Relaxed surfaces of MnCo3Ga4 (P4/mmm)

Miller indices refer to the conventional cell with roughly a = 2.9 Å, c = 11.7 Å. A slab's termination, or an adsorbate's site, needn't be the most stable one. Unless it was free, the lattice is the bulk crystal's, which may come from another functional.

A (104) slab (12 Co, 16 Ga and 4 Mn atoms, net moment 9.2 μB), relaxed in r2SCAN:
32
Lattice="2.8879 0 0 0 16.4346 0 0 0 20.7168" pbc="T T F"
Ga 1.444 5.995 6.867
Mn 0 8.227 7.142
Ga 1.444 2.011 7.211
Co 0 4.041 7.215
Ga 1.444 10.496 7.174
Ga 1.444 14.467 7.218
Co 0 0.021 7.383
Co 0 12.484 7.367
Ga 1.444 4.071 9.178
Mn 0 6.281 9.345
Co 0 10.508 9.348
Ga 1.444 12.506 9.337
Ga 1.444 0.08 9.358
Co 0 2.102 9.365
Ga 1.444 8.516 9.366
Co 0 14.516 9.373
Co 0 12.46 11.344
Co 0 0.034 11.369
Ga 1.444 2.025 11.351
Mn 0 4.261 11.371
Co 0 8.439 11.352
Ga 1.444 10.461 11.359
Ga 1.444 14.47 11.38
Ga 1.444 6.471 11.539
Co 0 10.521 13.334
Co 0 14.492 13.35
Ga 1.444 0.045 13.543
Co 0 6.5 13.502
Ga 1.444 8.53 13.506
Ga 1.444 12.509 13.499
Mn 0 2.314 13.574
Ga 1.444 4.546 13.85

A (104) slab with F added as an adsorbate (24 Co, 1 F, 32 Ga and 8 Mn atoms, net moment 19.5 μB), relaxed in r2SCAN with the first 32 atoms held:
65
Lattice="5.7757 0 0 0 16.4346 0 0 0 20.7168" pbc="T T F"
Ga 1.444 5.995 5.617
Ga 4.332 5.995 5.617
Mn 0 8.227 5.892
Mn 2.888 8.227 5.892
Ga 1.444 10.496 5.924
Ga 4.332 10.496 5.924
Ga 1.444 2.011 5.961
Ga 4.332 2.011 5.961
Co 0 4.041 5.965
Co 2.888 4.041 5.965
Ga 1.444 14.467 5.968
Ga 4.332 14.467 5.968
Co 0 0.021 6.133
Co 2.888 0.021 6.133
Co 0 12.484 6.117
Co 2.888 12.484 6.117
Ga 1.444 4.071 7.928
Ga 4.332 4.071 7.928
Ga 1.444 0.08 8.108
Ga 4.332 0.08 8.108
Co 0 2.102 8.115
Co 2.888 2.102 8.115
Mn 0 6.281 8.095
Mn 2.888 6.281 8.095
Ga 1.444 8.516 8.116
Ga 4.332 8.516 8.116
Co 0 10.508 8.098
Co 2.888 10.508 8.098
Ga 1.444 12.506 8.087
Ga 4.332 12.506 8.087
Co 0 14.516 8.123
Co 2.888 14.516 8.123
Ga 1.444 2.029 10.094
Ga 4.332 2.04 10.116
Mn 0 4.27 10.125
Mn 2.888 4.27 10.125
Co 0.001 8.443 10.099
Co 2.887 8.443 10.099
Ga 1.444 10.459 10.111
Ga 4.332 10.463 10.103
Co 0.005 12.458 10.091
Co 2.883 12.458 10.091
Ga 4.332 14.439 10.101
Ga 1.444 14.482 10.103
Co 2.907 0.052 10.15
Co 5.756 0.052 10.15
Ga 1.444 6.476 10.279
Ga 4.332 6.479 10.289
Co 2.903 10.512 12.083
Co 5.761 10.512 12.083
Co 0.048 14.417 12.077
Co 2.839 14.417 12.077
Ga 1.444 0.024 12.241
Co 0.024 6.568 12.249
Co 2.863 6.568 12.249
Ga 1.444 12.442 12.246
Ga 4.332 12.494 12.247
Ga 4.332 16.232 12.188
Ga 4.332 8.542 12.259
Ga 1.444 8.569 12.261
Mn 0.07 2.415 12.36
Mn 2.818 2.415 12.36
Ga 4.332 4.677 12.513
Ga 1.444 4.627 12.661
F 4.332 1.413 13.451

A (104) slab (24 Co, 32 Ga and 8 Mn atoms, net moment 18.3 μB), relaxed in r2SCAN with the first 32 atoms held:
64
Lattice="5.7757 0 0 0 16.4346 0 0 0 20.7168" pbc="T T F"
Ga 1.444 5.995 5.617
Ga 4.332 5.995 5.617
Mn 0 8.227 5.892
Mn 2.888 8.227 5.892
Ga 1.444 10.496 5.924
Ga 4.332 10.496 5.924
Ga 1.444 2.011 5.961
Ga 4.332 2.011 5.961
Co 0 4.041 5.965
Co 2.888 4.041 5.965
Ga 1.444 14.467 5.968
Ga 4.332 14.467 5.968
Co 0 0.021 6.133
Co 2.888 0.021 6.133
Co 0 12.484 6.117
Co 2.888 12.484 6.117
Ga 1.444 4.071 7.928
Ga 4.332 4.071 7.928
Ga 1.444 0.08 8.108
Ga 4.332 0.08 8.108
Co 0 2.102 8.115
Co 2.888 2.102 8.115
Mn 0 6.281 8.095
Mn 2.888 6.281 8.095
Ga 1.444 8.516 8.116
Ga 4.332 8.516 8.116
Co 0 10.508 8.098
Co 2.888 10.508 8.098
Ga 1.444 12.506 8.087
Ga 4.332 12.506 8.087
Co 0 14.516 8.123
Co 2.888 14.516 8.123
Co 0 0.035 10.119
Co 2.888 0.035 10.119
Ga 1.444 2.028 10.099
Ga 4.332 2.028 10.099
Mn 0.001 4.263 10.117
Mn 2.887 4.263 10.117
Co 0 8.44 10.102
Co 2.888 8.44 10.102
Ga 1.444 10.462 10.109
Ga 4.332 10.462 10.109
Co 0 12.462 10.093
Co 2.888 12.462 10.093
Ga 1.444 14.472 10.129
Ga 4.332 14.471 10.129
Ga 1.444 6.47 10.288
Ga 4.332 6.47 10.288
Co 0 10.524 12.083
Co 2.888 10.524 12.083
Co 0 14.493 12.098
Co 2.888 14.493 12.098
Ga 1.444 12.51 12.25
Ga 4.332 12.51 12.25
Ga 1.444 0.047 12.291
Ga 4.332 0.046 12.29
Mn -0.001 2.316 12.323
Mn 2.888 2.316 12.323
Co 0 6.504 12.253
Co 2.888 6.504 12.253
Ga 1.444 8.534 12.255
Ga 4.332 8.534 12.255
Ga 1.444 4.549 12.592
Ga 4.332 4.548 12.593
